Relaxed structures from a DFT study of C at the coincidence interface of Ru(0001) with β-Si3N4(0001)

They can include metastable forms and reference structures, such as a clean host or a free molecule. Learned potentials proposed many of the starting structures, and made any amorphous part.

A periodic cell (CN96Ru150Si72), relaxed in r2SCAN with the first 67 atoms held:
319
Lattice="13.5215 0 0 -6.7608 11.71 0 0 0 24.551" pbc="T T T"
Ru 2.24 0.791 0.638
Ru 4.955 5.45 0.638
Ru -3.128 5.488 0.618
Ru -0.438 5.472 0.638
Ru 6.314 7.772 0.618
Ru -3.189 10.163 0.618
Ru 4.944 0.763 0.735
Ru -0.457 0.888 0.662
Ru -1.814 3.144 0.735
Ru 6.22 3.066 0.662
Ru 9.002 3.11 0.68
Ru 7.588 5.405 0.707
Ru -1.715 7.775 0.707
Ru 0.995 7.759 0.662
Ru 3.627 7.806 0.735
Ru -0.434 10.147 0.68
Ru -5.877 10.243 0.707
Ru 4.95 10.166 0.68
Ru 7.614 0.785 0.839
Ru 10.392 0.82 0.839
Ru 3.578 3.05 0.823
Ru 0.849 3.183 0.823
Ru 2.329 5.48 0.823
Ru -4.508 7.808 0.788
Ru 2.273 10.108 0.839
N 11.282 1.07 21.818
N 2.063 1.39 21.819
N 6.953 1.432 21.818
N 4.525 4.998 21.819
N 0.169 5.326 21.819
N 8.827 5.316 21.804
N -2.257 8.893 21.804
N 2.044 9.211 21.818
N 6.948 9.215 21.804
Si 9.543 3.704 21.879
Si -1.563 5.524 21.944
Si 5.563 6.399 21.944
Si 5.194 9.401 21.879
Si -1.219 10.318 21.879
Si -4.003 11.5 21.944
N 4.497 0.027 22.009
Si 5.221 1.648 21.953
Si -1.186 2.462 21.953
N -2.228 3.9 22.009
Si 2.723 7.603 21.953
N 4.488 7.787 22.009
N 9.013 0.001 23.216
Si 10.805 0.17 23.215
Si 7.971 1.469 23.215
N 8.974 2.833 23.203
N 2.252 3.904 23.213
Si 8.375 6.158 23.232
N -4.508 7.808 23.184
Si -2.761 8.08 23.232
Si 7.904 9.185 23.232
Si 1.502 10.075 23.215
N -0.181 10.261 23.203
N 4.724 10.329 23.203
Si 1.597 2.174 23.281
Si 4.079 4.202 23.281
Si 1.082 5.337 23.281
N -0.166 2.264 23.372
N 4.882 2.631 23.372
N -2.109 6.414 23.38
N 6.606 6.427 23.38
N 2.041 6.818 23.372
N -4.501 10.583 23.38
Ru 10.337 3.922 2.734
Ru 4.981 8.605 2.734
Ru -1.809 10.903 2.733
Ru 0.909 1.545 2.777
Ru 3.591 1.511 2.803
Ru 6.283 1.572 2.787
Ru 11.73 1.582 2.787
Ru -0.497 3.943 2.805
Ru 2.248 3.908 2.818
Ru 4.964 3.928 2.777
Ru 7.645 3.893 2.758
Ru -1.832 6.237 2.84
Ru 0.873 6.247 2.777
Ru 9.007 6.205 2.755
Ru 3.652 6.267 2.805
Ru 6.307 6.274 2.838
Ru -3.12 8.611 2.755
Ru -0.435 8.59 2.76
Ru 2.252 8.569 2.784
Ru 7.62 8.615 2.754
Ru -4.493 10.919 2.839
Ru 6.296 10.95 2.76
Ru 8.99 1.584 2.862
Ru 0.89 10.904 2.863
Ru 3.629 10.941 2.858
Ru 2.238 0.783 4.904
Ru 4.946 0.778 4.934
Ru 7.637 0.782 4.921
Ru 10.361 0.801 4.931
Ru 13.056 0.788 4.922
Ru 0.875 3.12 4.924
Ru 3.603 3.121 4.92
Ru 6.294 3.124 4.924
Ru 9.007 3.146 4.92
Ru 11.696 3.126 4.933
Ru -0.465 5.474 4.908
Ru 2.241 5.484 4.923
Ru 4.95 5.47 4.906
Ru 7.654 5.464 4.899
Ru 10.346 5.459 4.917
Ru -1.812 7.818 4.898
Ru 0.892 7.812 4.923
Ru 3.596 7.82 4.929
Ru 6.292 7.824 4.915
Ru 9.002 7.813 4.898
Ru -3.158 10.148 4.916
Ru -0.482 10.143 4.92
Ru 2.249 10.137 4.933
Ru 4.965 10.138 4.918
Ru 7.639 10.154 4.902
Ru 2.236 3.914 7.042
Ru 7.658 3.916 7.036
Ru 9.004 6.27 7.039
Ru -3.188 8.589 7.039
Ru 7.657 8.584 7.038
Ru -1.819 10.946 7.046
Ru 0.88 1.575 7.089
Ru 3.585 1.59 7.083
Ru 6.29 1.591 7.074
Ru 9.009 1.574 7.079
Ru 11.716 1.556 7.093
Ru -0.453 3.899 7.092
Ru 4.93 3.914 7.077
Ru 10.357 3.894 7.072
Ru -1.817 6.258 7.077
Ru 0.889 6.253 7.087
Ru 3.568 6.251 7.088
Ru 6.301 6.255 7.074
Ru -0.47 8.599 7.065
Ru 2.215 8.589 7.091
Ru 4.923 8.598 7.067
Ru -4.534 10.937 7.074
Ru 0.875 10.933 7.081
Ru 3.587 10.933 7.058
Ru 6.286 10.936 7.061
Ru 4.917 5.469 9.148
Ru 7.702 5.469 9.139
Ru 10.331 5.477 9.148
Ru 6.296 7.833 9.143
Ru -1.855 7.863 9.148
Ru -3.187 10.139 9.139
Ru 7.6 10.107 9.148
Ru 2.22 0.813 9.158
Ru 7.652 0.797 9.167
Ru 10.338 0.775 9.2
Ru 13.064 0.76 9.248
Ru 4.931 0.854 9.186
Ru -1.771 3.087 9.201
Ru 8.989 3.116 9.201
Ru 3.608 3.154 9.249
Ru 6.311 3.186 9.195
Ru -0.451 5.465 9.164
Ru 0.842 7.817 9.242
Ru 3.516 7.787 9.21
Ru 8.989 7.816 9.223
Ru -0.479 10.157 9.19
Ru 2.216 10.153 9.189
Ru 4.926 10.159 9.196
Ru 0.881 3.096 9.263
Ru 2.204 5.491 9.26
Ru -1.862 6.273 11.115
Ru 6.346 6.283 11.098
Ru -4.544 10.891 11.111
Ru 6.216 1.724 11.201
Ru 10.474 3.903 11.208
Ru 4.871 8.498 11.221
Ru 3.558 10.909 11.242
Ru -1.922 11.043 11.188
Ru 11.673 1.419 11.29
Ru 9.046 1.611 11.335
Ru 2.231 3.917 11.253
Ru 4.97 4.025 11.347
Ru 7.662 4.032 11.305
Ru 9.022 6.198 11.302
Ru -3.144 8.635 11.307
Ru -0.577 8.582 11.313
Ru 7.587 8.605 11.309
Ru 2.111 8.678 11.299
Ru 0.812 10.895 11.301
Ru 6.339 10.871 11.304
Ru 0.932 1.512 11.365
Ru 3.522 1.659 11.381
Ru -0.363 3.908 11.373
Ru 0.808 6.224 11.352
Ru 3.523 6.188 11.365
C 7.571 0.806 12.38
N 2.132 1.368 13.226
N 4.531 5.019 13.223
N 8.676 5.226 13.223
N 0.169 5.282 13.22
N -2.104 8.765 13.207
N 7.035 9.329 13.239
N 11.357 1.186 13.343
Si 5.091 1.52 13.32
Si -1.181 2.588 13.328
Si 9.389 3.653 13.311
Si -1.572 5.562 13.28
Si 5.654 6.37 13.28
Si 2.888 7.547 13.337
N 2.21 9.118 13.346
Si 5.334 9.51 13.319
Si -1.068 10.15 13.284
Si -4.016 11.422 13.279
N -2.208 11.531 13.349
N 11.155 3.948 13.359
N 4.656 7.864 13.358
N 6.902 1.265 13.48
N 2.288 3.887 14.519
Si 10.821 0.235 14.648
Si 1.596 2.28 14.618
Si 4.025 4.102 14.615
Si 1.229 5.287 14.615
Si 8.31 6.177 14.629
N -4.47 7.782 14.565
Si -2.715 7.963 14.621
Si 8.029 9.217 14.644
N 2.309 11.693 14.646
N -0.146 2.515 14.728
N 4.744 2.477 14.72
N -2.017 6.378 14.74
N 6.586 6.366 14.742
N 2.29 6.689 14.729
Si 1.637 10.052 14.65
N -0.118 10.21 14.72
N 4.786 10.345 14.714
N -4.479 10.627 14.746
Si 8.024 1.375 14.809
N 8.972 2.823 14.764
N 11.309 1.047 16.129
N 2.052 1.421 16.099
Si -1.174 2.469 16.148
N -2.225 3.891 16.123
N 4.539 4.923 16.096
N 0.255 5.331 16.095
N 8.809 5.324 16.1
Si -1.504 5.506 16.142
Si 5.565 6.368 16.141
Si 2.769 7.6 16.149
N 4.527 7.799 16.113
N -2.22 8.834 16.082
N 2.07 9.216 16.136
N 7.014 9.229 16.095
Si 5.255 9.419 16.123
Si -1.174 10.258 16.115
Si -3.978 11.518 16.144
N -2.215 11.701 16.11
N 6.998 1.42 16.195
Si 5.245 1.609 16.163
Si 9.536 3.72 16.151
Si 10.799 0.186 17.549
Si 1.561 2.281 17.54
N 2.273 3.897 17.521
Si 4.027 4.088 17.539
Si 1.231 5.323 17.54
Si 8.316 6.19 17.532
N -4.486 7.803 17.52
Si -2.729 7.988 17.522
Si 7.995 9.23 17.534
Si 7.997 1.423 17.606
N -0.196 2.457 17.588
N 4.753 2.477 17.588
N 9.024 2.864 17.58
N -1.992 6.378 17.574
N 6.553 6.353 17.58
N 2.261 6.757 17.587
Si 1.563 10.084 17.551
N -0.2 10.255 17.559
N 4.766 10.283 17.554
N -4.498 10.672 17.58
N 2.277 11.707 17.563
N 4.517 -0.001 19.03
N 11.306 1.033 18.987
N 2.031 1.419 18.987
N 6.989 1.452 19.014
Si 5.227 1.617 19.038
Si -1.191 2.475 19.029
Si 9.533 3.719 19.007
N -2.234 3.905 19.036
N 4.533 4.936 18.982
N 0.236 5.346 18.981
N 8.792 5.327 18.974
Si -1.522 5.52 19.023
Si 5.561 6.375 19.021
Si 2.76 7.609 19.032
N 4.519 7.799 19.03
N -2.228 8.839 18.964
N 2.026 9.218 18.992
N 6.997 9.25 18.968
Si 5.234 9.415 18.992
Si -1.2 10.28 18.989
Si -3.999 11.519 19.025
N 9.022 -0.001 20.448
Si 10.785 0.179 20.41
Si 7.987 1.435 20.429
Si 1.545 2.285 20.419
N 9.028 2.865 20.427
N 2.258 3.903 20.441
Si 4.015 4.095 20.418
Si 1.214 5.33 20.421
Si 8.302 6.197 20.399
N -4.501 7.808 20.419
Si -2.746 7.993 20.395
Si 7.981 9.233 20.401
Si 1.533 10.092 20.412
N -0.226 10.28 20.422
N 4.74 10.271 20.417
N -0.209 2.463 20.475
N 4.736 2.486 20.473
N -2.022 6.383 20.464
N 6.546 6.373 20.468
N 2.246 6.759 20.473
N -4.506 10.665 20.467

A periodic cell (CN96Ru150Si72), relaxed in r2SCAN with the first 67 atoms held:
319
Lattice="13.5215 0 0 -6.7608 11.71 0 0 0 24.551" pbc="T T T"
Ru 2.24 0.791 0.638
Ru 4.955 5.45 0.638
Ru -3.128 5.488 0.618
Ru -0.438 5.472 0.638
Ru 6.314 7.772 0.618
Ru -3.189 10.163 0.618
Ru 4.944 0.763 0.735
Ru -0.457 0.888 0.662
Ru -1.814 3.144 0.735
Ru 6.22 3.066 0.662
Ru 9.002 3.11 0.68
Ru 7.588 5.405 0.707
Ru -1.715 7.775 0.707
Ru 0.995 7.759 0.662
Ru 3.627 7.806 0.735
Ru -0.434 10.147 0.68
Ru -5.877 10.243 0.707
Ru 4.95 10.166 0.68
Ru 7.614 0.785 0.839
Ru 10.392 0.82 0.839
Ru 3.578 3.05 0.823
Ru 0.849 3.183 0.823
Ru 2.329 5.48 0.823
Ru -4.508 7.808 0.788
Ru 2.273 10.108 0.839
N 11.282 1.07 21.818
N 2.063 1.39 21.819
N 6.953 1.432 21.818
N 4.525 4.998 21.819
N 0.169 5.326 21.819
N 8.827 5.316 21.804
N -2.257 8.893 21.804
N 2.044 9.211 21.818
N 6.948 9.215 21.804
Si 9.543 3.704 21.879
Si -1.563 5.524 21.944
Si 5.563 6.399 21.944
Si 5.194 9.401 21.879
Si -1.219 10.318 21.879
Si -4.003 11.5 21.944
N 4.497 0.027 22.009
Si 5.221 1.648 21.953
Si -1.186 2.462 21.953
N -2.228 3.9 22.009
Si 2.723 7.603 21.953
N 4.488 7.787 22.009
N 9.013 0.001 23.216
Si 10.805 0.17 23.215
Si 7.971 1.469 23.215
N 8.974 2.833 23.203
N 2.252 3.904 23.213
Si 8.375 6.158 23.232
N -4.508 7.808 23.184
Si -2.761 8.08 23.232
Si 7.904 9.185 23.232
Si 1.502 10.075 23.215
N -0.181 10.261 23.203
N 4.724 10.329 23.203
Si 1.597 2.174 23.281
Si 4.079 4.202 23.281
Si 1.082 5.337 23.281
N -0.166 2.264 23.372
N 4.882 2.631 23.372
N -2.109 6.414 23.38
N 6.606 6.427 23.38
N 2.041 6.818 23.372
N -4.501 10.583 23.38
Ru 10.336 3.92 2.736
Ru 4.982 8.601 2.732
Ru -1.81 10.9 2.735
Ru 0.913 1.542 2.775
Ru 3.592 1.507 2.806
Ru 6.285 1.568 2.788
Ru 11.732 1.578 2.786
Ru -0.498 3.94 2.804
Ru 2.25 3.905 2.818
Ru 4.963 3.924 2.779
Ru 7.645 3.889 2.76
Ru -1.831 6.234 2.84
Ru 0.873 6.244 2.776
Ru 9.006 6.202 2.756
Ru 3.652 6.262 2.806
Ru 6.308 6.269 2.839
Ru -3.12 8.608 2.752
Ru -0.435 8.587 2.762
Ru 2.252 8.566 2.782
Ru 7.622 8.61 2.76
Ru -4.491 10.915 2.845
Ru 6.293 10.948 2.765
Ru 8.988 1.582 2.86
Ru 0.888 10.902 2.86
Ru 3.628 10.939 2.857
Ru 2.24 0.776 4.91
Ru 4.95 0.77 4.938
Ru 7.635 0.777 4.93
Ru 10.359 0.794 4.924
Ru 13.055 0.786 4.923
Ru 0.876 3.118 4.918
Ru 3.606 3.111 4.927
Ru 6.298 3.117 4.926
Ru 9.004 3.142 4.919
Ru 11.694 3.123 4.929
Ru -0.464 5.469 4.907
Ru 2.242 5.477 4.923
Ru 4.954 5.459 4.907
Ru 7.655 5.454 4.901
Ru 10.345 5.452 4.915
Ru -1.811 7.813 4.898
Ru 0.891 7.804 4.923
Ru 3.593 7.812 4.922
Ru 6.294 7.812 4.919
Ru 9.005 7.804 4.906
Ru -3.153 10.145 4.921
Ru -0.483 10.14 4.921
Ru 2.246 10.133 4.926
Ru 4.958 10.135 4.92
Ru 7.64 10.151 4.892
Ru 2.241 3.904 7.041
Ru 9.003 6.257 7.039
Ru -3.182 8.587 7.028
Ru 4.926 8.576 7.032
Ru 7.657 8.566 7.026
Ru 6.278 10.93 7.04
Ru 0.894 1.57 7.066
Ru 3.588 1.574 7.1
Ru 6.296 1.578 7.092
Ru 9.003 1.559 7.083
Ru 11.714 1.552 7.079
Ru -0.45 3.889 7.088
Ru 4.939 3.893 7.087
Ru 7.655 3.895 7.063
Ru 10.358 3.886 7.067
Ru 0.893 6.242 7.082
Ru 3.572 6.236 7.086
Ru 6.3 6.234 7.075
Ru -1.815 6.252 7.076
Ru -0.469 8.596 7.065
Ru 2.22 8.575 7.08
Ru -4.523 10.928 7.072
Ru -1.82 10.936 7.076
Ru 0.875 10.931 7.081
Ru 3.576 10.926 7.074
Ru 7.708 5.45 9.144
Ru 10.334 5.467 9.141
Ru 6.291 7.815 9.143
Ru -1.85 7.861 9.144
Ru 7.592 10.111 9.09
Ru -0.439 0.768 9.194
Ru 2.226 0.784 9.18
Ru 4.937 0.844 9.213
Ru 7.644 0.784 9.21
Ru 10.356 0.768 9.201
Ru -1.768 3.086 9.201
Ru 0.887 3.095 9.245
Ru 8.999 3.107 9.207
Ru 6.306 3.156 9.249
Ru 4.91 5.437 9.153
Ru -0.446 5.455 9.156
Ru 0.843 7.799 9.238
Ru 3.525 7.766 9.198
Ru 9.004 7.806 9.216
Ru -3.195 10.134 9.171
Ru 2.199 10.137 9.201
Ru 4.908 10.126 9.158
Ru -0.475 10.154 9.21
Ru 3.612 3.128 9.265
Ru 2.208 5.479 9.262
Ru 6.327 6.237 11.094
Ru -1.855 6.274 11.107
Ru 10.479 3.913 11.213
Ru 4.873 8.462 11.212
Ru 7.617 8.467 11.246
Ru -4.558 10.858 11.223
Ru 3.523 10.921 11.229
Ru 6.149 10.896 11.24
Ru -1.909 11.032 11.226
Ru 11.7 1.427 11.278
Ru 9.018 1.497 11.256
Ru 6.412 1.634 11.281
Ru 2.232 3.895 11.253
Ru 7.679 3.991 11.317
Ru 0.807 6.212 11.34
Ru 9.024 6.184 11.301
Ru -3.114 8.6 11.305
Ru -0.559 8.559 11.321
Ru 2.117 8.647 11.28
Ru 0.884 10.963 11.269
Ru 0.944 1.548 11.353
Ru 3.541 1.644 11.385
Ru -0.369 3.882 11.359
Ru 4.949 3.969 11.361
Ru 3.539 6.147 11.403
C 7.527 10.125 12.37
N 2.114 1.385 13.245
N 4.527 5.056 13.23
N 0.189 5.301 13.216
N 8.694 5.286 13.235
N -2.108 8.763 13.224
N 11.307 1.239 13.332
N 6.843 1.383 13.32
Si 5.131 1.556 13.328
Si -1.187 2.604 13.333
Si 9.407 3.726 13.314
Si -1.542 5.586 13.273
Si 5.662 6.406 13.281
Si 2.924 7.578 13.326
N 2.207 9.139 13.319
Si 5.337 9.605 13.29
Si -1.112 10.167 13.303
Si -4.006 11.465 13.34
N 11.172 3.981 13.35
N 4.696 7.932 13.357
N 7.118 9.328 13.419
N -2.223 11.564 13.376
N 2.281 3.911 14.528
N 9.042 0.006 14.561
Si 10.79 0.272 14.633
Si 7.943 1.393 14.626
Si 1.595 2.303 14.632
Si 4.016 4.127 14.619
Si 1.238 5.316 14.613
N -4.423 7.771 14.635
Si -2.675 7.958 14.646
Si 1.63 10.073 14.627
N -0.151 2.519 14.731
N 4.696 2.501 14.724
N 8.959 2.835 14.711
Si 8.317 6.188 14.653
N -1.985 6.382 14.742
N 6.594 6.404 14.748
N 2.306 6.718 14.717
N -0.126 10.228 14.71
N 4.809 10.394 14.721
Si 8.121 9.186 14.819
N -4.458 10.636 14.798
N 4.55 0.011 16.128
N 11.288 1.067 16.124
N 2.047 1.435 16.113
N 6.998 1.43 16.114
Si 5.251 1.634 16.144
Si -1.181 2.477 16.148
Si 9.525 3.707 16.125
N -2.231 3.895 16.114
N 4.539 4.948 16.099
N 0.262 5.344 16.095
N 8.804 5.321 16.107
Si -1.498 5.504 16.144
Si 5.566 6.39 16.145
Si 2.772 7.622 16.142
N 4.531 7.825 16.111
N -2.201 8.844 16.098
N 2.071 9.238 16.117
Si 5.255 9.444 16.128
Si -1.169 10.281 16.121
N 7.02 9.224 16.16
Si -3.966 11.543 16.183
N 9.035 0.003 17.534
Si 10.79 0.2 17.543
Si 7.987 1.427 17.541
Si 1.559 2.295 17.549
N 2.276 3.908 17.526
Si 4.032 4.099 17.538
Si 1.236 5.335 17.539
Si 8.318 6.191 17.539
N -4.48 7.81 17.54
Si -2.718 7.993 17.532
Si 1.565 10.096 17.542
N -0.2 2.464 17.589
N 4.763 2.491 17.581
N 9.018 2.865 17.559
N -1.991 6.38 17.574
N 6.555 6.366 17.584
N 2.262 6.773 17.579
Si 8.001 9.236 17.591
N -0.196 10.269 17.561
N 4.769 10.3 17.56
N -4.495 10.681 17.606
N 4.521 0.008 19.036
N 11.3 1.039 18.986
N 2.032 1.428 18.993
N 6.994 1.454 18.98
Si 5.235 1.626 19.027
Si -1.195 2.478 19.029
Si 9.527 3.715 18.994
N -2.238 3.906 19.031
N 4.534 4.944 18.985
N 8.79 5.326 18.976
N 0.237 5.352 18.979
Si -1.523 5.52 19.022
Si 5.562 6.381 19.024
Si 2.76 7.618 19.028
N 4.519 7.807 19.03
N -2.22 8.844 18.97
N 2.028 9.227 18.985
N 6.993 9.256 18.998
Si 5.229 9.424 18.998
Si -1.196 10.29 18.991
Si -3.993 11.531 19.043
N 9.019 0.002 20.44
Si 10.78 0.184 20.409
Si 7.981 1.438 20.411
Si 1.544 2.292 20.424
N 9.024 2.866 20.421
N 2.259 3.908 20.443
Si 4.017 4.097 20.417
Si 1.214 5.334 20.42
Si 8.303 6.197 20.401
N -4.499 7.809 20.423
Si -2.743 7.993 20.397
Si 7.986 9.234 20.417
Si 1.535 10.095 20.41
N -0.223 10.283 20.424
N 4.734 10.276 20.422
N -0.21 2.466 20.475
N 4.743 2.489 20.469
N -2.022 6.382 20.463
N 6.547 6.376 20.47
N 2.246 6.765 20.469
N -4.503 10.666 20.475

A periodic cell (CN96Ru150Si72), relaxed in r2SCAN with the first 67 atoms held:
319
Lattice="13.5215 0 0 -6.7608 11.71 0 0 0 24.551" pbc="T T T"
Ru 2.24 0.791 0.638
Ru 4.955 5.45 0.638
Ru -3.128 5.488 0.618
Ru -0.438 5.472 0.638
Ru 6.314 7.772 0.618
Ru -3.189 10.163 0.618
Ru 4.944 0.763 0.735
Ru -0.457 0.888 0.662
Ru -1.814 3.144 0.735
Ru 6.22 3.066 0.662
Ru 9.002 3.11 0.68
Ru 7.588 5.405 0.707
Ru -1.715 7.775 0.707
Ru 0.995 7.759 0.662
Ru 3.627 7.806 0.735
Ru -0.434 10.147 0.68
Ru -5.877 10.243 0.707
Ru 4.95 10.166 0.68
Ru 7.614 0.785 0.839
Ru 10.392 0.82 0.839
Ru 3.578 3.05 0.823
Ru 0.849 3.183 0.823
Ru 2.329 5.48 0.823
Ru -4.508 7.808 0.788
Ru 2.273 10.108 0.839
N 11.282 1.07 21.818
N 2.063 1.39 21.819
N 6.953 1.432 21.818
N 4.525 4.998 21.819
N 0.169 5.326 21.819
N 8.827 5.316 21.804
N -2.257 8.893 21.804
N 2.044 9.211 21.818
N 6.948 9.215 21.804
Si 9.543 3.704 21.879
Si -1.563 5.524 21.944
Si 5.563 6.399 21.944
Si 5.194 9.401 21.879
Si -1.219 10.318 21.879
Si -4.003 11.5 21.944
N 4.497 0.027 22.009
Si 5.221 1.648 21.953
Si -1.186 2.462 21.953
N -2.228 3.9 22.009
Si 2.723 7.603 21.953
N 4.488 7.787 22.009
N 9.013 0.001 23.216
Si 10.805 0.17 23.215
Si 7.971 1.469 23.215
N 8.974 2.833 23.203
N 2.252 3.904 23.213
Si 8.375 6.158 23.232
N -4.508 7.808 23.184
Si -2.761 8.08 23.232
Si 7.904 9.185 23.232
Si 1.502 10.075 23.215
N -0.181 10.261 23.203
N 4.724 10.329 23.203
Si 1.597 2.174 23.281
Si 4.079 4.202 23.281
Si 1.082 5.337 23.281
N -0.166 2.264 23.372
N 4.882 2.631 23.372
N -2.109 6.414 23.38
N 6.606 6.427 23.38
N 2.041 6.818 23.372
N -4.501 10.583 23.38
Ru 10.338 3.921 2.737
Ru 4.984 8.604 2.736
Ru -1.805 10.9 2.736
Ru 0.912 1.542 2.779
Ru 3.595 1.508 2.808
Ru 6.288 1.57 2.789
Ru 11.733 1.579 2.789
Ru -0.496 3.939 2.808
Ru 2.252 3.905 2.819
Ru 4.967 3.926 2.78
Ru 7.65 3.891 2.763
Ru -1.83 6.237 2.844
Ru 0.876 6.246 2.78
Ru 9.01 6.202 2.764
Ru 3.655 6.266 2.809
Ru 6.313 6.271 2.843
Ru -3.117 8.609 2.764
Ru -0.434 8.589 2.764
Ru 2.257 8.567 2.787
Ru 7.623 8.614 2.764
Ru -4.49 10.915 2.843
Ru 6.299 10.946 2.764
Ru 8.993 1.584 2.865
Ru 0.892 10.902 2.864
Ru 3.633 10.939 2.864
Ru 2.245 0.779 4.908
Ru 4.958 0.772 4.936
Ru 7.642 0.779 4.936
Ru 10.365 0.794 4.935
Ru 13.062 0.782 4.928
Ru 0.883 3.117 4.924
Ru 3.612 3.116 4.926
Ru 6.305 3.12 4.928
Ru 9.01 3.144 4.931
Ru 11.702 3.121 4.937
Ru 10.353 5.449 4.932
Ru -0.457 5.468 4.908
Ru 2.249 5.478 4.926
Ru 4.956 5.463 4.91
Ru 7.661 5.453 4.913
Ru -1.802 7.818 4.912
Ru 0.898 7.808 4.928
Ru 3.604 7.817 4.936
Ru 6.295 7.82 4.932
Ru 9.008 7.806 4.905
Ru -3.145 10.149 4.932
Ru -0.475 10.14 4.931
Ru 2.257 10.136 4.935
Ru 4.969 10.136 4.931
Ru 7.643 10.15 4.913
Ru 2.248 3.906 7.043
Ru 9.013 6.26 7.05
Ru -3.174 8.586 7.049
Ru 7.666 8.578 7.049
Ru 0.894 1.567 7.091
Ru 3.604 1.582 7.093
Ru 6.308 1.584 7.094
Ru 9.015 1.565 7.094
Ru 11.732 1.551 7.095
Ru -0.442 3.891 7.094
Ru 4.949 3.9 7.089
Ru 7.666 3.906 7.076
Ru 10.37 3.889 7.08
Ru 0.901 6.247 7.09
Ru 3.582 6.241 7.092
Ru 6.309 6.24 7.064
Ru -1.803 6.253 7.064
Ru -0.463 8.595 7.074
Ru 2.229 8.58 7.093
Ru 4.936 8.589 7.079
Ru -4.519 10.932 7.065
Ru -1.802 10.945 7.077
Ru 0.892 10.934 7.09
Ru 3.599 10.926 7.093
Ru 6.302 10.923 7.074
Ru 2.242 0.809 9.155
Ru 7.66 0.793 9.215
Ru 10.367 0.77 9.218
Ru 4.955 0.852 9.213
Ru -1.752 3.083 9.212
Ru 9.009 3.114 9.213
Ru 4.928 5.448 9.155
Ru -0.434 5.454 9.156
Ru 7.725 5.459 9.16
Ru 10.336 5.481 9.157
Ru 3.533 7.776 9.213
Ru 6.326 7.817 9.159
Ru 9.006 7.806 9.183
Ru -1.841 7.87 9.159
Ru -3.166 10.122 9.158
Ru 2.231 10.147 9.215
Ru 7.613 10.091 9.158
Ru -0.454 10.154 9.21
Ru 4.942 10.151 9.212
Ru 13.087 0.745 9.251
Ru 0.894 3.09 9.26
Ru 3.626 3.14 9.261
Ru 6.321 3.162 9.251
Ru 2.216 5.481 9.261
Ru 0.851 7.806 9.251
Ru 6.33 6.249 11.111
Ru -1.823 6.267 11.111
Ru -4.526 10.909 11.111
Ru 10.49 3.915 11.22
Ru 4.896 8.472 11.222
Ru -1.881 11.035 11.22
Ru 11.718 1.422 11.286
Ru 9.032 1.516 11.278
Ru 6.421 1.639 11.284
Ru 2.246 3.904 11.253
Ru 7.684 3.997 11.333
Ru -0.553 8.574 11.328
Ru 2.123 8.653 11.285
Ru 3.545 10.932 11.276
Ru 6.369 10.857 11.329
Ru 0.918 10.973 11.274
Ru 0.958 1.505 11.358
Ru 3.549 1.65 11.378
Ru -0.355 3.906 11.378
Ru 4.967 3.988 11.355
Ru 0.817 6.221 11.356
Ru 3.546 6.158 11.376
Ru 9.04 6.189 11.459
Ru -3.128 8.645 11.463
Ru 7.591 8.589 11.46
C 9.009 7.806 12.665
N 2.1 1.394 13.23
N 4.496 5.03 13.231
N 8.601 5.146 13.238
N 0.15 5.287 13.23
N -2.008 8.786 13.24
N 6.911 9.488 13.24
N 11.313 1.211 13.334
N 6.811 1.389 13.333
Si 5.105 1.571 13.322
Si -1.198 2.598 13.322
Si 9.391 3.615 13.293
Si -1.583 5.558 13.27
Si 5.596 6.394 13.27
Si 2.842 7.544 13.322
N 2.15 9.114 13.334
Si 5.19 9.57 13.294
Si -1.075 10.233 13.294
Si -4.028 11.469 13.27
N 11.139 3.957 13.367
N 4.61 7.888 13.368
N -2.242 11.578 13.368
N 9.01 7.806 14.182
N 2.249 3.904 14.535
N 9.011 0.001 14.562
Si 10.752 0.272 14.636
Si 7.905 1.373 14.636
Si 1.569 2.297 14.622
Si 3.982 4.118 14.622
Si 1.198 5.297 14.621
Si 8.214 6.081 14.61
Si -2.621 7.981 14.611
Si 7.914 9.358 14.611
Si 1.615 10.068 14.636
N -0.174 2.517 14.729
N 4.664 2.499 14.729
N 8.945 2.792 14.729
N -2.049 6.375 14.743
N 6.538 6.39 14.742
N 2.259 6.698 14.729
N -0.135 10.258 14.728
N 4.7 10.371 14.729
N -4.502 10.656 14.742
N 4.514 0.006 16.114
N 11.266 1.063 16.124
N 2.02 1.431 16.102
N 6.964 1.423 16.124
Si 5.218 1.631 16.143
Si -1.202 2.471 16.143
Si 9.508 3.691 16.114
N 11.264 3.892 16.114
N 4.506 4.941 16.103
N 0.224 5.34 16.102
N 8.775 5.327 16.075
Si -1.531 5.498 16.148
Si 5.52 6.381 16.148
Si 2.734 7.61 16.143
N 4.494 7.814 16.114
N -2.246 8.844 16.076
N 2.042 9.227 16.123
N 6.981 9.251 16.076
Si 5.197 9.435 16.114
Si -1.194 10.296 16.114
Si -4 11.543 16.148
N 9.012 7.807 17.419
N 9.011 0.001 17.532
Si 10.77 0.197 17.543
Si 7.963 1.425 17.543
Si 1.536 2.289 17.543
N 2.251 3.904 17.525
Si 4.006 4.093 17.543
Si 1.209 5.33 17.543
Si 8.284 6.19 17.517
Si -2.746 7.986 17.517
Si 7.975 9.246 17.517
Si 1.541 10.09 17.543
N -0.221 2.461 17.584
N 4.736 2.485 17.584
N 8.99 2.872 17.555
N -2.019 6.379 17.574
N 6.528 6.364 17.573
N 2.237 6.766 17.584
N -0.225 10.257 17.555
N 4.748 10.294 17.555
N -4.518 10.679 17.574
N 4.501 0.002 19.026
N 11.285 1.037 18.983
N 2.014 1.422 18.984
N 6.978 1.451 18.983
Si 5.218 1.621 19.029
Si -1.209 2.477 19.028
Si 9.511 3.718 18.988
N -2.253 3.907 19.026
N 4.519 4.94 18.984
N 8.776 5.335 18.955
N 0.22 5.351 18.984
Si -1.538 5.52 19.025
Si 5.545 6.378 19.025
Si 2.745 7.615 19.028
N 4.506 7.804 19.026
N -2.25 8.84 18.955
N 2.012 9.225 18.983
N 6.989 9.248 18.955
Si 5.221 9.42 18.989
Si -1.217 10.285 18.989
Si -4.014 11.525 19.025
N 9.013 0.001 20.438
Si 10.776 0.181 20.411
Si 7.975 1.438 20.41
Si 1.538 2.287 20.421
N 9.014 2.872 20.416
N 2.252 3.904 20.439
Si 4.01 4.095 20.421
Si 1.208 5.332 20.421
Si 8.296 6.194 20.396
N -4.509 7.808 20.392
Si -2.753 7.994 20.396
Si 7.974 9.236 20.396
Si 1.527 10.093 20.411
N -0.235 10.277 20.416
N 4.737 10.274 20.416
N -0.218 2.464 20.469
N 4.734 2.486 20.47
N -2.031 6.384 20.464
N 6.54 6.374 20.463
N 2.24 6.763 20.47
N -4.514 10.666 20.464
